Relaxed structures: Fm-3m HfO2(111) on P42/nmc ZrO2(101)

2 cells of HfO2(111) on 1 of ZrO2(101), with [10-1] along [010]; the film is strained by +2.5% and +0.9% in the plane and −1.8% along its normal. The learned potential PET-MAD placed the film on the substrate, for up to three pairs of terminations. DFT then relaxed up to 6 Å on each side of the interface, with the rest of the substrate held and the rest of the film rigid, and the same atoms of each slab alone.

The strained slab of Fm-3m HfO2(111) alone (14 Hf and 28 O atoms), relaxed in r2SCAN+rVV10:
42
Lattice="3.5958 0 0 0 6.3232 0 0 0 32" pbc="T T F"
O 1.798 1.021 6.652
O 3.59 3.93 6.798
Hf 1.794 2.963 7.434
Hf 3.584 6.224 7.543
O 1.79 5.262 8.133
O 3.593 1.829 8.284
O 1.793 3.113 9.527
O 3.588 6.076 9.674
Hf 1.79 5.108 10.296
Hf 3.589 1.996 10.353
O 1.791 0.976 10.988
O 3.59 4.003 11.065
O 3.588 1.974 12.502
O 1.791 5.136 12.502
Hf 1.792 0.916 13.202
Hf 3.59 4.078 13.202
O 1.791 3.022 13.9
O 3.589 6.184 13.9
O 1.791 0.921 15.359
O 3.588 4.082 15.359
Hf 1.792 3.024 16.058
Hf 3.59 6.186 16.058
O 3.589 1.968 16.757
O 1.791 5.13 16.757
O 1.791 3.028 18.215
O 3.588 6.19 18.215
Hf 3.59 1.97 18.915
Hf 1.792 5.132 18.915
O 1.791 0.914 19.613
O 3.589 4.076 19.613
O 3.589 1.988 21.084
O 1.791 5.15 21.084
Hf 1.795 0.94 21.784
Hf 3.593 4.102 21.784
O 1.792 3.042 22.5
O 3.59 6.204 22.5
O 1.792 0.962 23.898
O 3.59 4.123 23.898
Hf 1.788 3.02 24.606
Hf 3.586 6.181 24.606
O 3.591 2.034 25.372
O 1.793 5.196 25.372
